Relaxed structures from a DFT study of cyclo[C(CH2CH3)(SiCl2)CHCHCHCH] adsorbed on Ni-terminated δ-Ni2Si(100) (axes b < a < c)

They can include metastable forms and reference structures, such as a clean host or a free molecule. Learned potentials proposed many of the starting structures, and made any amorphous part.

A slab (C7Cl2H9Ni72Si37), relaxed in rev-vdW-DF2 with the first 48 atoms held:
127
Lattice="13.1821 0 0 -5.6624 11.904 0 0 0 25" pbc="T T F"
Ni -0.02 1.707 6
Ni 10.021 3.691 6
Ni 6.881 5.675 6
Ni 3.74 7.659 6
Ni 0.599 9.643 6
Ni -2.542 11.627 6
Ni 4.464 1.849 6.646
Ni 1.323 3.833 6.646
Ni -1.818 5.817 6.646
Ni 8.223 7.801 6.646
Ni 5.083 9.785 6.646
Ni 1.942 11.769 6.646
Si 8.826 1.8 6.872
Si 5.686 3.784 6.872
Si 2.545 5.768 6.872
Si -0.596 7.752 6.872
Si -3.737 9.736 6.872
Si 6.305 11.72 6.872
Si 2.235 1.8 7.232
Si -0.905 3.784 7.232
Si 9.136 5.768 7.232
Si 5.995 7.752 7.232
Si 2.854 9.736 7.232
Si -0.286 11.72 7.232
Ni 11.055 1.849 7.459
Ni 7.914 3.833 7.459
Ni 4.773 5.817 7.459
Ni 1.632 7.801 7.459
Ni -1.508 9.785 7.459
Ni -4.649 11.769 7.459
Ni 6.571 1.707 8.104
Ni 3.43 3.691 8.104
Ni 0.289 5.675 8.104
Ni -2.851 7.659 8.104
Ni 7.19 9.643 8.104
Ni 4.049 11.627 8.104
Ni 3.47 0.277 8.508
Ni 0.33 2.261 8.508
Ni 10.371 4.245 8.508
Ni 7.23 6.229 8.508
Ni 4.09 8.213 8.508
Ni 0.949 10.197 8.508
Ni 12.169 0.135 9.154
Ni 9.028 2.119 9.154
Ni 5.887 4.103 9.154
Ni 2.747 6.087 9.154
Ni -0.394 8.071 9.154
Ni -3.535 10.055 9.154
Si 7.805 0.184 9.302
Si 4.657 2.171 9.34
Si 5.294 10.095 9.315
Si 1.515 4.155 9.368
Si -1.612 6.139 9.365
Si 8.434 8.118 9.363
Si 8.108 4.143 9.713
Si 1.195 0.149 9.789
Si 11.229 2.147 9.763
Si 4.957 6.103 9.783
Si 1.806 8.081 9.79
Si -1.323 10.075 9.79
Ni 5.577 0.127 9.922
Ni 2.41 2.086 9.937
Ni -0.731 4.07 9.946
Ni 9.325 6.057 9.941
Ni 6.186 8.032 9.922
Ni 3.046 10.034 9.881
Ni 3.72 4.217 10.514
Ni 0.613 6.191 10.541
Ni -2.521 8.178 10.538
Ni 7.536 10.142 10.526
Ni 10.069 0.244 10.582
Ni 6.925 2.324 10.635
Ni 3.768 7.728 11.036
Ni 0.641 9.707 11.048
Ni -2.486 11.687 11.041
Ni -0.067 1.725 11.063
Ni 9.945 3.679 11.07
Ni 6.931 5.615 11.065
Ni 5.066 9.768 11.539
Ni 1.948 11.762 11.531
Ni 4.493 1.809 11.577
Ni 1.283 3.775 11.598
Ni -1.847 5.762 11.588
Ni 8.19 7.748 11.592
Si 8.767 1.767 12.017
Si 5.651 3.74 12.067
Si 6.284 11.647 12.139
Ni 4.725 5.803 12.181
Ni 1.608 7.764 12.219
Si 2.84 9.717 12.183
Ni -1.518 9.751 12.212
Ni -4.636 11.723 12.2
Si 2.243 1.771 12.266
Si -0.951 3.74 12.283
Si 2.464 5.667 12.31
Si 9.129 5.736 12.259
Si -0.654 7.653 12.303
Si 5.973 7.729 12.251
Si -3.784 9.628 12.305
Si -0.261 11.701 12.261
Ni 10.984 1.807 12.387
Ni 7.922 3.848 12.694
Ni 3.431 3.643 12.856
Ni 0.242 5.612 12.904
Ni -2.876 7.603 12.901
Ni 7.152 9.607 12.87
Ni 6.625 1.651 13.032
Ni 4.033 11.584 12.979
Si 10.26 1.472 14.494
C 7.062 3.925 14.62
C 8.456 3.745 14.742
H 6.541 4.883 14.677
C 6.395 2.624 14.823
C 7.39 1.643 15.015
H 9.149 4.558 14.968
H 5.34 2.523 15.081
Cl 4.171 11.31 15.245
C 8.723 2.346 15.27
H 7.199 0.654 15.432
Cl 11.95 1.919 15.665
C 8.949 2.437 16.826
H 9.847 3.051 16.993
H 9.192 1.426 17.191
H 7.51 4.017 17.327
H 6.894 2.37 17.597
C 7.791 3.003 17.647
H 8.095 3.064 18.702

A slab (C7Cl2H9Ni72Si37), relaxed in rev-vdW-DF2 with the first 48 atoms held:
127
Lattice="13.1821 0 0 -5.6624 11.904 0 0 0 25" pbc="T T F"
Ni -0.02 1.707 6
Ni 10.021 3.691 6
Ni 6.881 5.675 6
Ni 3.74 7.659 6
Ni 0.599 9.643 6
Ni -2.542 11.627 6
Ni 4.464 1.849 6.646
Ni 1.323 3.833 6.646
Ni -1.818 5.817 6.646
Ni 8.223 7.801 6.646
Ni 5.083 9.785 6.646
Ni 1.942 11.769 6.646
Si 8.826 1.8 6.872
Si 5.686 3.784 6.872
Si 2.545 5.768 6.872
Si -0.596 7.752 6.872
Si -3.737 9.736 6.872
Si 6.305 11.72 6.872
Si 2.235 1.8 7.232
Si -0.905 3.784 7.232
Si 9.136 5.768 7.232
Si 5.995 7.752 7.232
Si 2.854 9.736 7.232
Si -0.286 11.72 7.232
Ni 11.055 1.849 7.459
Ni 7.914 3.833 7.459
Ni 4.773 5.817 7.459
Ni 1.632 7.801 7.459
Ni -1.508 9.785 7.459
Ni -4.649 11.769 7.459
Ni 6.571 1.707 8.104
Ni 3.43 3.691 8.104
Ni 0.289 5.675 8.104
Ni -2.851 7.659 8.104
Ni 7.19 9.643 8.104
Ni 4.049 11.627 8.104
Ni 3.47 0.277 8.508
Ni 0.33 2.261 8.508
Ni 10.371 4.245 8.508
Ni 7.23 6.229 8.508
Ni 4.09 8.213 8.508
Ni 0.949 10.197 8.508
Ni 12.169 0.135 9.154
Ni 9.028 2.119 9.154
Ni 5.887 4.103 9.154
Ni 2.747 6.087 9.154
Ni -0.394 8.071 9.154
Ni -3.535 10.055 9.154
Si 4.675 2.159 9.313
Si 1.523 4.153 9.302
Si -1.625 6.139 9.341
Si 7.815 0.182 9.361
Si 8.415 8.123 9.368
Si 5.29 10.107 9.364
Si 1.827 8.109 9.718
Si 1.187 0.146 9.789
Si 11.24 2.139 9.79
Si 8.096 4.118 9.789
Si 4.949 6.115 9.761
Si -1.325 10.071 9.782
Ni 5.567 0.097 9.922
Ni 2.427 2.099 9.879
Ni -0.705 4.095 9.922
Ni 9.311 6.054 9.937
Ni 6.17 8.038 9.947
Ni 3.043 10.025 9.937
Ni 10.042 0.242 10.538
Ni 6.917 2.206 10.526
Ni -2.561 8.185 10.514
Ni 7.514 10.159 10.542
Ni 3.789 4.215 10.582
Ni 0.643 6.29 10.639
Ni 0.022 1.772 11.049
Ni 10.078 3.751 11.042
Ni -2.514 11.697 11.035
Ni 6.832 5.693 11.065
Ni 3.672 7.643 11.067
Ni 0.648 9.588 11.062
Ni 4.448 1.834 11.536
Ni 1.326 3.827 11.532
Ni -1.788 5.777 11.579
Ni 8.183 7.743 11.6
Ni 5.055 9.73 11.587
Ni 1.909 11.718 11.59
Si 2.489 5.731 12.021
Si 5.667 3.712 12.134
Si -0.633 7.709 12.066
Si 2.22 1.781 12.179
Ni 11.045 1.816 12.213
Ni 7.929 3.787 12.201
Ni -1.558 9.772 12.18
Ni -4.674 11.733 12.22
Si -0.309 11.698 12.25
Si 8.78 1.692 12.305
Si -0.88 3.767 12.264
Si 9.144 5.74 12.267
Si 5.949 7.708 12.285
Si -3.819 9.635 12.31
Si 2.848 9.706 12.251
Si 6.247 11.622 12.303
Ni 4.706 5.774 12.404
Ni 1.643 7.81 12.669
Ni 6.533 1.672 12.869
Ni -2.85 7.613 12.857
Ni 7.142 9.581 12.904
Ni 4.024 11.571 12.901
Ni 3.412 3.648 12.972
Ni 0.341 5.619 13.042
Si 3.979 5.423 14.515
C 0.803 7.904 14.598
C 2.199 7.705 14.693
H 0.297 8.868 14.657
C 0.123 6.615 14.833
H 2.902 8.511 14.911
C 1.107 5.626 15.035
H -0.934 6.529 15.088
Cl 3.554 3.337 15.214
C 2.45 6.316 15.27
H 0.903 4.639 15.45
Cl 5.652 5.868 15.711
C 2.605 6.569 16.818
H 3.487 7.213 16.966
H 1.724 7.167 17.108
H 1.862 4.66 17.597
H 3.636 4.793 17.585
C 2.704 5.353 17.735
H 2.687 5.693 18.78

A slab (C7Cl2H9Ni72Si37), relaxed in rev-vdW-DF2 with the first 48 atoms held:
127
Lattice="13.1821 0 0 -5.6624 11.904 0 0 0 25" pbc="T T F"
Ni -0.02 1.707 6
Ni 10.021 3.691 6
Ni 6.881 5.675 6
Ni 3.74 7.659 6
Ni 0.599 9.643 6
Ni -2.542 11.627 6
Ni 4.464 1.849 6.646
Ni 1.323 3.833 6.646
Ni -1.818 5.817 6.646
Ni 8.223 7.801 6.646
Ni 5.083 9.785 6.646
Ni 1.942 11.769 6.646
Si 8.826 1.8 6.872
Si 5.686 3.784 6.872
Si 2.545 5.768 6.872
Si -0.596 7.752 6.872
Si -3.737 9.736 6.872
Si 6.305 11.72 6.872
Si 2.235 1.8 7.232
Si -0.905 3.784 7.232
Si 9.136 5.768 7.232
Si 5.995 7.752 7.232
Si 2.854 9.736 7.232
Si -0.286 11.72 7.232
Ni 11.055 1.849 7.459
Ni 7.914 3.833 7.459
Ni 4.773 5.817 7.459
Ni 1.632 7.801 7.459
Ni -1.508 9.785 7.459
Ni -4.649 11.769 7.459
Ni 6.571 1.707 8.104
Ni 3.43 3.691 8.104
Ni 0.289 5.675 8.104
Ni -2.851 7.659 8.104
Ni 7.19 9.643 8.104
Ni 4.049 11.627 8.104
Ni 3.47 0.277 8.508
Ni 0.33 2.261 8.508
Ni 10.371 4.245 8.508
Ni 7.23 6.229 8.508
Ni 4.09 8.213 8.508
Ni 0.949 10.197 8.508
Ni 12.169 0.135 9.154
Ni 9.028 2.119 9.154
Ni 5.887 4.103 9.154
Ni 2.747 6.087 9.154
Ni -0.394 8.071 9.154
Ni -3.535 10.055 9.154
Si 7.812 0.178 9.343
Si 4.666 2.167 9.301
Si 1.512 4.157 9.316
Si -1.622 6.144 9.361
Si 8.425 8.126 9.365
Si 5.291 10.097 9.369
Si 8.11 4.141 9.716
Si 1.192 0.143 9.79
Si 11.234 2.137 9.782
Si 4.967 6.104 9.762
Si 1.81 8.088 9.789
Si -1.326 10.077 9.79
Ni 5.571 0.131 9.924
Ni 2.423 2.101 9.88
Ni -0.733 4.077 9.922
Ni 9.316 6.063 9.937
Ni 6.179 8.032 9.948
Ni 3.038 10.017 9.938
Ni 10.062 0.211 10.514
Ni 0.592 6.202 10.527
Ni -2.525 8.181 10.538
Ni 7.517 10.158 10.542
Ni 6.976 2.29 10.636
Ni 3.747 4.239 10.582
Ni 0.03 1.762 11.035
Ni 0.629 9.72 11.041
Ni -2.502 11.694 11.049
Ni 9.952 3.712 11.061
Ni 6.902 5.605 11.067
Ni 3.775 7.627 11.061
Ni 4.456 1.852 11.53
Ni 1.316 3.811 11.54
Ni -1.849 5.766 11.59
Ni 8.186 7.753 11.588
Ni 5.048 9.724 11.6
Ni 1.891 11.78 11.582
Si 5.68 3.719 12.016
Si 8.804 1.747 12.067
Si 2.488 5.717 12.14
Si 2.225 1.779 12.181
Ni 11.064 1.799 12.18
Ni 1.585 7.793 12.2
Ni -1.534 9.763 12.212
Ni -4.671 11.732 12.22
Si -0.915 3.754 12.251
Si 9.114 5.75 12.251
Si -0.672 7.665 12.305
Si 5.976 7.692 12.288
Si -3.8 9.642 12.304
Si 2.825 9.732 12.267
Si 6.249 11.603 12.31
Si -0.314 11.738 12.266
Ni 4.764 5.74 12.385
Ni 7.926 3.846 12.675
Ni 0.274 5.626 12.871
Ni -2.891 7.613 12.902
Ni 7.155 9.574 12.905
Ni 4.007 11.608 12.858
Ni 6.495 1.74 13.038
Ni 3.402 3.658 12.978
Si 4.756 4.957 14.495
C 8.366 3.123 14.612
H 9.453 3.055 14.665
C 7.614 4.314 14.71
C 7.466 1.974 14.832
H 8.065 5.287 14.901
C 6.157 2.467 15.01
H 7.817 0.978 15.105
Cl 3.116 3.613 15.24
C 6.238 3.981 15.258
H 5.34 1.885 15.436
Cl 4.284 6.638 15.667
C 6.269 4.167 16.827
H 6.667 6.33 16.855
H 6.761 3.272 17.243
H 5.232 4.151 17.198
H 8.086 5.318 17.218
C 6.999 5.407 17.348
H 6.804 5.521 18.424

A slab (C7Cl2H9Ni72Si37), relaxed in rev-vdW-DF2 with the first 48 atoms held:
127
Lattice="13.1821 0 0 -5.6624 11.904 0 0 0 25" pbc="T T F"
Ni -0.02 1.707 6
Ni 10.021 3.691 6
Ni 6.881 5.675 6
Ni 3.74 7.659 6
Ni 0.599 9.643 6
Ni -2.542 11.627 6
Ni 4.464 1.849 6.646
Ni 1.323 3.833 6.646
Ni -1.818 5.817 6.646
Ni 8.223 7.801 6.646
Ni 5.083 9.785 6.646
Ni 1.942 11.769 6.646
Si 8.826 1.8 6.872
Si 5.686 3.784 6.872
Si 2.545 5.768 6.872
Si -0.596 7.752 6.872
Si -3.737 9.736 6.872
Si 6.305 11.72 6.872
Si 2.235 1.8 7.232
Si -0.905 3.784 7.232
Si 9.136 5.768 7.232
Si 5.995 7.752 7.232
Si 2.854 9.736 7.232
Si -0.286 11.72 7.232
Ni 11.055 1.849 7.459
Ni 7.914 3.833 7.459
Ni 4.773 5.817 7.459
Ni 1.632 7.801 7.459
Ni -1.508 9.785 7.459
Ni -4.649 11.769 7.459
Ni 6.571 1.707 8.104
Ni 3.43 3.691 8.104
Ni 0.289 5.675 8.104
Ni -2.851 7.659 8.104
Ni 7.19 9.643 8.104
Ni 4.049 11.627 8.104
Ni 3.47 0.277 8.508
Ni 0.33 2.261 8.508
Ni 10.371 4.245 8.508
Ni 7.23 6.229 8.508
Ni 4.09 8.213 8.508
Ni 0.949 10.197 8.508
Ni 12.169 0.135 9.154
Ni 9.028 2.119 9.154
Ni 5.887 4.103 9.154
Ni 2.747 6.087 9.154
Ni -0.394 8.071 9.154
Ni -3.535 10.055 9.154
Si 1.529 4.16 9.341
Si 5.28 10.098 9.308
Si 7.799 0.185 9.356
Si 4.677 2.167 9.351
Si -1.622 6.149 9.355
Si 8.43 8.115 9.36
Si 1.22 0.178 9.698
Si 11.25 2.166 9.714
Si 8.096 4.112 9.797
Si 4.96 6.1 9.785
Si 1.805 8.09 9.786
Si -1.34 10.07 9.804
Ni 5.553 0.098 9.935
Ni 2.428 2.101 9.914
Ni -0.716 4.089 9.908
Ni 9.316 6.05 9.937
Ni 6.188 8.058 9.924
Ni 3.046 10.038 9.924
Ni 6.888 2.218 10.532
Ni -2.525 8.164 10.536
Ni 10.034 0.372 10.572
Ni 3.76 4.185 10.592
Ni 0.592 6.188 10.601
Ni 7.651 10.218 10.581
Ni -0.032 1.66 10.983
Ni 6.926 5.748 11.042
Ni 3.758 7.691 11.048
Ni 0.64 9.714 11.044
Ni 10.055 3.591 11.094
Ni -2.676 11.605 11.114
Ni 5.055 9.743 11.535
Ni 4.428 1.78 11.582
Ni 1.257 3.737 11.583
Ni -1.862 5.767 11.59
Ni 8.197 7.822 11.601
Ni 1.97 11.751 11.598
Si 6.269 11.65 11.817
Si 2.524 5.741 12.034
Si 2.218 1.697 12.181
Si -0.991 3.738 12.174
Si 5.605 3.662 12.246
Ni 7.87 3.808 12.214
Ni 4.782 5.775 12.217
Ni 1.59 7.795 12.225
Ni -1.516 9.734 12.221
Si 8.822 1.733 12.267
Si 9.101 5.758 12.265
Si -0.669 7.63 12.271
Si 5.986 7.759 12.268
Si -3.802 9.712 12.294
Si 2.867 9.736 12.27
Si -0.285 11.682 12.263
Ni 11.16 1.778 12.594
Ni -4.771 11.842 12.679
Ni 6.563 1.652 12.883
Ni -2.901 7.635 12.892
Ni 7.112 9.68 12.922
Ni 4.121 11.583 12.924
Ni 3.286 3.643 12.967
Ni 0.309 5.521 12.992
Si 1.194 3.626 14.092
C 11.556 0.649 14.317
C 7.159 11.744 14.365
C 11.914 2.044 14.455
C 0.746 0.739 14.555
H 10.648 0.238 14.806
H 7.133 10.74 14.834
C 0.206 2.129 14.891
H 11.224 2.75 14.929
H 1.667 0.409 15.043
Cl 3.158 3.654 15.219
Cl 0.378 5.36 15.28
C 0.074 2.216 16.464
H -0.606 1.387 16.727
H -0.468 3.144 16.702
H 1.999 1.313 17.032
C 1.315 2.112 17.35
H 1.883 3.048 17.388
H 0.993 1.879 18.375
